Relaxed structures from a DFT study of these cases:
- the reaction La(acac)2* + Cl* + Hacac(g) → La(acac)3* + HCl(g) at a top La atom (originally bonded to 8 Cl) on LaCl3(10-10)
- the reaction La(acac)3* → La vacancy + La(acac)3(g) at a top La atom (originally bonded to 8 Cl) on LaCl3(10-10)
- the reaction La* + 3 Cl* → La vacancy + LaCl3(g) at a top La atom (originally bonded to 8 Cl) on LaCl3(10-10)
- the reaction La* + 3 Cl* + 3 Hacac(g) → La vacancy + La(acac)3(g) + 3 HCl(g) at a top La atom (originally bonded to 8 Cl) on LaCl3(10-10)
- the etch reaction LaCl3(s) + 3 Hacac(g) → La(acac)3(g) + 3 HCl(g) of bulk LaCl3 (P63/m)
- a top La atom (originally bonded to 8 Cl) carrying 2 acac (the surface has 2 Cl fewer) on LaCl3(10-10)
- a top La atom (originally bonded to 8 Cl) carrying 3 acac (the surface has 3 Cl fewer) on LaCl3(10-10)

They can include metastable forms and reference structures, such as a clean host or a free molecule. Learned potentials proposed many of the starting structures, and made any amorphous part.

A slab (C15Cl69H21La24O6), relaxed in r2SCAN+rVV10 with the first 24 atoms held:
135
Lattice="14.9225 0 0 7.4612 13.1115 0 0 0 32.5" pbc="T T F"
Cl 4.605 1.092 6.001
Cl 12.065 1.092 6
Cl 4.604 5.463 6
Cl 12.065 5.463 6
Cl 12.065 9.834 6
Cl 19.526 9.833 6.001
Cl 1.692 1.092 7.381
Cl 9.152 1.092 7.381
Cl 9.153 5.463 7.381
Cl 16.614 5.463 7.381
Cl 9.153 9.833 7.381
Cl 16.614 9.833 7.381
La 3.735 3.277 7.649
La 11.196 3.277 7.649
La 11.196 7.648 7.649
La 18.657 7.647 7.649
La 11.196 12.018 7.649
La 18.657 12.018 7.649
Cl 6.613 3.278 7.957
Cl 14.074 3.277 7.956
Cl 6.613 7.648 7.957
Cl 14.074 7.648 7.956
Cl 14.074 12.018 7.957
Cl 21.535 12.018 7.956
Cl 4.5 1.094 9.487
Cl 11.954 1.088 9.478
Cl 4.505 5.461 9.492
Cl 11.957 5.465 9.485
Cl 11.96 9.838 9.485
Cl 19.419 9.83 9.481
La 14.88 1.096 9.749
La 7.44 1.089 9.776
La 7.431 5.462 9.785
La 14.881 5.465 9.775
La 7.424 9.827 9.756
La 14.895 9.837 9.778
Cl 1.924 3.285 9.962
Cl 9.406 3.282 9.971
Cl 9.391 7.648 9.967
Cl 16.856 7.644 9.974
Cl 9.389 12.016 9.966
Cl 16.867 12.013 9.966
Cl 6.333 3.261 11.388
Cl 13.703 3.253 11.391
Cl 6.274 7.674 11.414
Cl 13.744 7.66 11.38
Cl 13.773 12.027 11.389
Cl 21.197 12.012 11.365
Cl 1.178 1.12 12.416
Cl 8.691 1.066 12.484
Cl 16.052 5.446 12.468
Cl 8.656 5.489 12.485
Cl 8.633 9.817 12.454
Cl 16.118 9.842 12.49
Cl 5.548 5.404 13.834
Cl 5.578 1.1 13.875
Cl 12.951 5.496 13.899
Cl 12.995 9.865 13.861
Cl 13.018 0.959 14.02
Cl 20.458 9.953 14.047
La 7.579 12.039 13.968
La 7.587 3.271 14.097
La 14.87 3.267 14.08
La 7.462 7.648 14.118
La 14.911 7.646 14.092
La 15.004 12.023 14.106
Cl 2.927 3.244 14.317
Cl 10.476 12.034 14.3
Cl 10.446 3.242 14.442
Cl 17.856 7.622 14.368
Cl 10.355 7.707 14.42
Cl 17.91 12.031 14.578
Cl 0.88 1.039 15.825
Cl 15.728 5.439 15.88
Cl 8.301 5.459 15.937
Cl 15.709 9.812 15.926
Cl 8.23 9.986 15.914
Cl 8.285 1.081 15.964
La 3.749 1.091 16.142
La 3.691 5.403 16.113
La 11.157 9.866 16.176
La 11.204 5.454 16.335
La 18.579 9.769 16.317
Cl 5.733 7.491 16.421
La 11.217 1.104 16.527
Cl 5.751 3.274 16.463
Cl 13.229 3.296 16.462
Cl 13.186 7.747 16.482
Cl 13.232 12.022 16.496
O 20.613 12.945 17.2
O 10.25 3.457 17.508
O 17.768 12.052 17.672
Cl 2.823 3.209 17.83
Cl 17.748 7.433 17.901
Cl 10.171 7.905 17.89
O 20.095 10.236 17.857
Cl 10.32 12.094 17.871
C 21.363 12.845 18.223
H 14.284 1.86 18.266
H 7.716 3.033 18.3
O 12.039 5.375 18.508
H 15.691 10.675 18.549
C 9.719 3.598 18.676
H 7.212 8.586 18.735
C 6.147 10.406 18.678
H 0.695 0.835 18.84
C 14.533 0.961 18.817
H 8.735 1.7 18.792
O 11.41 1.305 18.858
H 17.115 9.722 18.938
C 6.748 11.635 18.879
C 17.427 11.856 18.897
C 8.524 2.753 18.982
C 16.582 10.649 19.179
C 6.614 9.196 19.419
C 11.362 5.24 19.569
H 7.516 11.688 19.638
C 10.181 4.479 19.653
H 5.759 8.591 19.725
C 11.088 0.72 19.931
H 14.203 1.066 19.854
H 8.185 2.873 20.009
C 17.784 12.659 19.983
H 16.29 10.588 20.226
H 7.231 9.454 20.277
H 9.652 4.488 20.595
H 11.742 7.024 20.619
C 11.879 5.951 20.78
H 12.952 5.775 20.867
H 11.998 2.313 21.024
H 17.483 12.313 20.962
C 11.551 1.341 21.22
H 12.286 0.69 21.701
H 11.368 5.657 21.695
H 10.717 1.451 21.917

A slab (C15Cl69H21La24O6), relaxed in r2SCAN+rVV10 with the first 24 atoms held:
135
Lattice="14.9225 0 0 7.4612 13.1115 0 0 0 32.5" pbc="T T F"
Cl 4.605 1.092 6.001
Cl 12.065 1.092 6
Cl 4.604 5.463 6
Cl 12.065 5.463 6
Cl 12.065 9.834 6
Cl 19.526 9.833 6.001
Cl 1.692 1.092 7.381
Cl 9.152 1.092 7.381
Cl 9.153 5.463 7.381
Cl 16.614 5.463 7.381
Cl 9.153 9.833 7.381
Cl 16.614 9.833 7.381
La 3.735 3.277 7.649
La 11.196 3.277 7.649
La 11.196 7.648 7.649
La 18.657 7.647 7.649
La 11.196 12.018 7.649
La 18.657 12.018 7.649
Cl 6.613 3.278 7.957
Cl 14.074 3.277 7.956
Cl 6.613 7.648 7.957
Cl 14.074 7.648 7.956
Cl 14.074 12.018 7.957
Cl 21.535 12.018 7.956
Cl 4.499 1.094 9.487
Cl 11.954 1.088 9.478
Cl 4.505 5.461 9.492
Cl 11.958 5.465 9.485
Cl 11.959 9.838 9.485
Cl 19.419 9.83 9.481
La 14.881 1.096 9.75
La 7.44 1.089 9.776
La 7.431 5.461 9.785
La 14.881 5.465 9.774
La 7.424 9.827 9.756
La 14.895 9.838 9.778
Cl 1.924 3.285 9.962
Cl 9.406 3.281 9.972
Cl 9.391 7.648 9.967
Cl 16.856 7.645 9.974
Cl 9.389 12.016 9.966
Cl 16.867 12.013 9.966
Cl 6.332 3.26 11.389
Cl 13.703 3.253 11.391
Cl 6.273 7.674 11.414
Cl 13.744 7.661 11.38
Cl 13.773 12.027 11.39
Cl 21.197 12.013 11.365
Cl 1.178 1.121 12.417
Cl 8.69 1.066 12.485
Cl 16.053 5.447 12.468
Cl 8.655 5.488 12.485
Cl 8.633 9.817 12.454
Cl 16.118 9.842 12.491
Cl 5.546 5.404 13.836
Cl 5.577 1.101 13.876
Cl 12.951 5.497 13.899
Cl 12.995 9.866 13.861
Cl 13.019 0.96 14.02
Cl 20.458 9.953 14.046
La 7.578 12.039 13.967
La 7.586 3.271 14.098
La 14.87 3.268 14.08
La 7.461 7.647 14.117
La 14.911 7.647 14.091
La 15.003 12.024 14.106
Cl 2.926 3.244 14.319
Cl 10.475 12.034 14.3
Cl 10.446 3.243 14.444
Cl 17.855 7.622 14.369
Cl 10.355 7.707 14.419
Cl 17.91 12.032 14.576
Cl 0.88 1.039 15.827
Cl 15.727 5.44 15.881
Cl 8.3 5.459 15.937
Cl 15.71 9.813 15.928
Cl 8.229 9.987 15.914
Cl 8.285 1.082 15.964
La 3.747 1.093 16.143
La 3.69 5.405 16.116
La 11.155 9.866 16.176
La 11.204 5.456 16.334
La 18.579 9.769 16.315
Cl 5.731 7.493 16.42
La 11.216 1.104 16.525
Cl 5.75 3.274 16.466
Cl 13.228 3.295 16.461
Cl 13.184 7.748 16.481
Cl 13.23 12.024 16.497
O 20.61 12.948 17.201
O 10.249 3.46 17.51
O 17.763 12.054 17.669
Cl 2.822 3.211 17.832
Cl 17.748 7.436 17.904
Cl 10.169 7.905 17.89
O 20.094 10.239 17.857
Cl 10.319 12.094 17.871
C 21.359 12.848 18.225
H 14.258 1.866 18.283
H 7.712 3.05 18.327
O 12.041 5.377 18.506
H 15.645 10.733 18.575
C 9.723 3.598 18.681
H 7.21 8.587 18.726
C 6.147 10.408 18.675
H 0.691 0.85 18.818
C 14.527 0.964 18.82
H 8.732 1.702 18.776
O 11.405 1.305 18.857
H 17.049 9.729 18.88
C 6.746 11.637 18.878
C 17.42 11.858 18.892
C 8.529 2.753 18.99
C 16.557 10.663 19.171
C 6.617 9.198 19.414
C 11.367 5.242 19.568
H 7.516 11.69 19.637
C 10.189 4.478 19.658
H 5.763 8.595 19.726
C 11.089 0.715 19.93
H 14.22 1.055 19.865
H 8.208 2.855 20.025
C 17.785 12.654 19.98
H 16.299 10.579 20.224
H 7.241 9.456 20.268
H 9.663 4.486 20.602
H 11.779 7.032 20.596
C 11.885 5.959 20.776
H 12.952 5.757 20.88
H 12.031 2.291 21.021
H 17.484 12.307 20.96
C 11.551 1.336 21.219
H 12.256 0.667 21.721
H 11.358 5.691 21.689
H 10.709 1.48 21.899

A slab (C15Cl69H21La24O6), relaxed in r2SCAN+rVV10 with the first 24 atoms held:
135
Lattice="14.9225 0 0 7.4612 13.1115 0 0 0 32.5" pbc="T T F"
Cl 4.605 1.092 6.001
Cl 12.065 1.092 6
Cl 4.604 5.463 6
Cl 12.065 5.463 6
Cl 12.065 9.834 6
Cl 19.526 9.833 6.001
Cl 1.692 1.092 7.381
Cl 9.152 1.092 7.381
Cl 9.153 5.463 7.381
Cl 16.614 5.463 7.381
Cl 9.153 9.833 7.381
Cl 16.614 9.833 7.381
La 3.735 3.277 7.649
La 11.196 3.277 7.649
La 11.196 7.648 7.649
La 18.657 7.647 7.649
La 11.196 12.018 7.649
La 18.657 12.018 7.649
Cl 6.613 3.278 7.957
Cl 14.074 3.277 7.956
Cl 6.613 7.648 7.957
Cl 14.074 7.648 7.956
Cl 14.074 12.018 7.957
Cl 21.535 12.018 7.956
Cl 4.499 1.094 9.485
Cl 11.953 1.088 9.476
Cl 4.503 5.459 9.494
Cl 11.959 5.466 9.486
Cl 11.958 9.839 9.483
Cl 19.418 9.829 9.478
La 14.877 1.093 9.746
La 7.441 1.086 9.782
La 7.43 5.458 9.785
La 14.883 5.468 9.773
La 7.423 9.826 9.754
La 14.898 9.845 9.781
Cl 1.92 3.279 9.964
Cl 9.406 3.278 9.976
Cl 9.39 7.645 9.966
Cl 16.859 7.649 9.974
Cl 9.387 12.018 9.968
Cl 16.871 12.017 9.966
Cl 13.693 3.248 11.386
Cl 6.331 3.252 11.392
Cl 6.268 7.674 11.411
Cl 13.753 7.674 11.369
Cl 13.771 12.031 11.392
Cl 21.186 12.009 11.359
Cl 1.153 1.109 12.429
Cl 8.634 9.812 12.447
Cl 8.69 1.047 12.506
Cl 16.067 5.448 12.459
Cl 8.647 5.486 12.485
Cl 16.122 9.87 12.501
Cl 5.538 5.405 13.833
Cl 5.551 1.093 13.896
Cl 12.947 5.53 13.853
Cl 12.981 9.871 13.857
La 7.559 12.024 13.961
Cl 12.983 0.915 14.071
La 7.573 3.26 14.104
La 14.854 3.269 14.06
La 7.458 7.65 14.105
La 14.923 7.657 14.077
Cl 20.457 9.958 14.074
La 14.974 12.029 14.142
Cl 2.883 3.19 14.332
Cl 10.453 12.04 14.316
Cl 10.35 7.703 14.418
Cl 17.864 7.654 14.407
Cl 10.442 3.252 14.457
Cl 17.837 12.017 14.778
Cl 0.781 0.981 15.92
Cl 8.302 5.451 15.942
Cl 15.736 5.457 15.856
Cl 15.686 9.774 15.933
Cl 8.25 9.974 15.901
Cl 8.256 1.129 15.976
La 3.681 5.377 16.096
La 3.687 1.065 16.178
La 11.168 9.86 16.18
La 11.227 5.465 16.316
Cl 13.268 3.379 16.369
Cl 5.739 7.501 16.43
La 18.539 9.747 16.438
Cl 5.704 3.263 16.458
Cl 13.189 7.739 16.469
Cl 13.21 12.026 16.518
La 11.216 1.167 16.6
O 19.907 11.903 17.159
O 10.328 3.441 17.556
H 6.238 9.617 17.649
Cl 2.786 3.202 17.842
Cl 10.197 7.892 17.892
Cl 10.296 12.048 17.897
Cl 17.833 7.3 17.961
H 7.691 3.542 18.204
C 20.697 11.66 18.155
O 17.507 10.508 18.299
O 12.695 1.404 18.369
O 10.17 0.228 18.475
O 12.163 5.37 18.473
C 5.963 10.216 18.519
H 8.433 2.036 18.684
C 9.73 3.738 18.668
C 8.402 3.102 18.909
C 21.381 12.596 18.922
C 13.676 0.866 18.956
H 15.093 2.419 19.02
H 19.956 9.825 18.956
H 15.397 9.174 19.131
H 6.747 10.07 19.258
C 16.875 10.659 19.403
C 11.478 5.293 19.531
C 10.241 4.62 19.616
H 7.223 12.213 19.582
C 14.573 1.773 19.735
C 17.443 13.065 19.693
H 8.039 3.272 19.921
C 16.094 9.489 19.912
H 16.755 8.638 20.085
C 16.931 11.835 20.142
H 15.313 1.236 20.324
H 10.828 1.833 20.285
H 13.974 2.427 20.372
H 9.674 4.737 20.53
H 11.886 7.073 20.573
C 10.257 1.017 20.723
C 12.024 6 20.732
H 13.097 5.819 20.796
H 15.547 9.729 20.82
H 9.316 1.413 21.111
H 16.555 11.801 21.157
H 10.801 0.592 21.568
H 11.53 5.711 21.657

A slab (C15Cl69H21La24O6), relaxed in r2SCAN+rVV10 with the first 24 atoms held:
135
Lattice="14.9225 0 0 7.4612 13.1115 0 0 0 32.5" pbc="T T F"
Cl 4.605 1.092 6.001
Cl 12.065 1.092 6
Cl 4.604 5.463 6
Cl 12.065 5.463 6
Cl 12.065 9.834 6
Cl 19.526 9.833 6.001
Cl 1.692 1.092 7.381
Cl 9.152 1.092 7.381
Cl 9.153 5.463 7.381
Cl 16.614 5.463 7.381
Cl 9.153 9.833 7.381
Cl 16.614 9.833 7.381
La 3.735 3.277 7.649
La 11.196 3.277 7.649
La 11.196 7.648 7.649
La 18.657 7.647 7.649
La 11.196 12.018 7.649
La 18.657 12.018 7.649
Cl 6.613 3.278 7.957
Cl 14.074 3.277 7.956
Cl 6.613 7.648 7.957
Cl 14.074 7.648 7.956
Cl 14.074 12.018 7.957
Cl 21.535 12.018 7.956
Cl 4.499 1.094 9.486
Cl 11.954 1.088 9.476
Cl 4.503 5.458 9.494
Cl 11.959 5.466 9.486
Cl 11.958 9.84 9.484
Cl 19.419 9.829 9.479
La 14.878 1.093 9.747
La 7.441 1.086 9.782
La 7.43 5.458 9.785
La 14.882 5.468 9.773
La 7.423 9.826 9.754
La 14.898 9.845 9.781
Cl 1.92 3.279 9.964
Cl 9.406 3.278 9.976
Cl 9.39 7.645 9.966
Cl 16.858 7.649 9.974
Cl 9.387 12.018 9.968
Cl 16.871 12.017 9.966
Cl 13.693 3.247 11.387
Cl 6.332 3.252 11.392
Cl 6.268 7.674 11.412
Cl 13.752 7.674 11.368
Cl 13.771 12.03 11.392
Cl 21.186 12.009 11.36
Cl 1.154 1.109 12.43
Cl 8.635 9.812 12.447
Cl 8.692 1.047 12.505
Cl 16.067 5.447 12.459
Cl 8.648 5.486 12.485
Cl 16.122 9.869 12.5
Cl 5.538 5.405 13.832
Cl 5.552 1.093 13.894
Cl 12.946 5.53 13.854
Cl 12.981 9.871 13.858
La 7.56 12.024 13.962
Cl 12.985 0.915 14.074
La 7.575 3.259 14.103
La 14.854 3.269 14.062
La 7.459 7.649 14.105
La 14.921 7.655 14.075
Cl 20.457 9.958 14.075
La 14.974 12.028 14.141
Cl 2.884 3.191 14.331
Cl 10.455 12.039 14.316
Cl 10.35 7.704 14.42
Cl 17.864 7.652 14.404
Cl 10.443 3.252 14.457
Cl 17.837 12.017 14.777
Cl 0.783 0.983 15.921
Cl 8.301 5.45 15.941
Cl 15.737 5.457 15.855
Cl 15.685 9.772 15.93
Cl 8.251 9.974 15.902
Cl 8.257 1.128 15.975
La 3.682 5.378 16.095
La 3.69 1.065 16.176
La 11.17 9.859 16.183
La 11.225 5.464 16.321
Cl 13.268 3.382 16.37
Cl 5.739 7.5 16.43
La 18.537 9.745 16.433
Cl 5.705 3.263 16.455
Cl 13.188 7.736 16.47
Cl 13.212 12.026 16.518
La 11.218 1.165 16.603
O 19.909 11.9 17.158
O 10.329 3.443 17.557
H 6.233 9.608 17.652
Cl 2.79 3.204 17.842
Cl 10.196 7.891 17.895
Cl 10.299 12.049 17.896
Cl 17.831 7.306 17.958
H 7.696 3.523 18.181
C 20.701 11.655 18.152
O 17.505 10.52 18.294
O 12.709 1.399 18.363
O 10.177 0.242 18.485
O 12.158 5.372 18.482
C 5.961 10.211 18.519
H 8.439 2.03 18.695
C 9.728 3.736 18.669
C 13.691 0.859 18.948
C 8.399 3.099 18.903
C 21.393 12.59 18.913
H 15.103 2.417 19.015
H 19.952 9.826 18.958
H 15.42 9.182 19.148
H 6.744 10.064 19.259
C 16.899 10.668 19.411
C 11.475 5.286 19.54
C 10.236 4.613 19.622
H 7.237 12.205 19.571
C 14.588 1.766 19.728
C 17.48 13.071 19.707
H 8.022 3.283 19.907
C 16.117 9.501 19.927
H 16.778 8.652 20.106
C 16.984 11.837 20.161
H 15.331 1.227 20.312
H 10.956 1.787 20.312
H 13.989 2.413 20.372
H 9.67 4.725 20.536
H 11.888 7.054 20.603
C 10.303 1.025 20.732
C 12.023 5.979 20.75
H 13.096 5.795 20.811
H 15.571 9.746 20.835
H 9.367 1.502 21.035
H 16.634 11.796 21.184
H 10.752 0.591 21.626
H 11.528 5.68 21.671
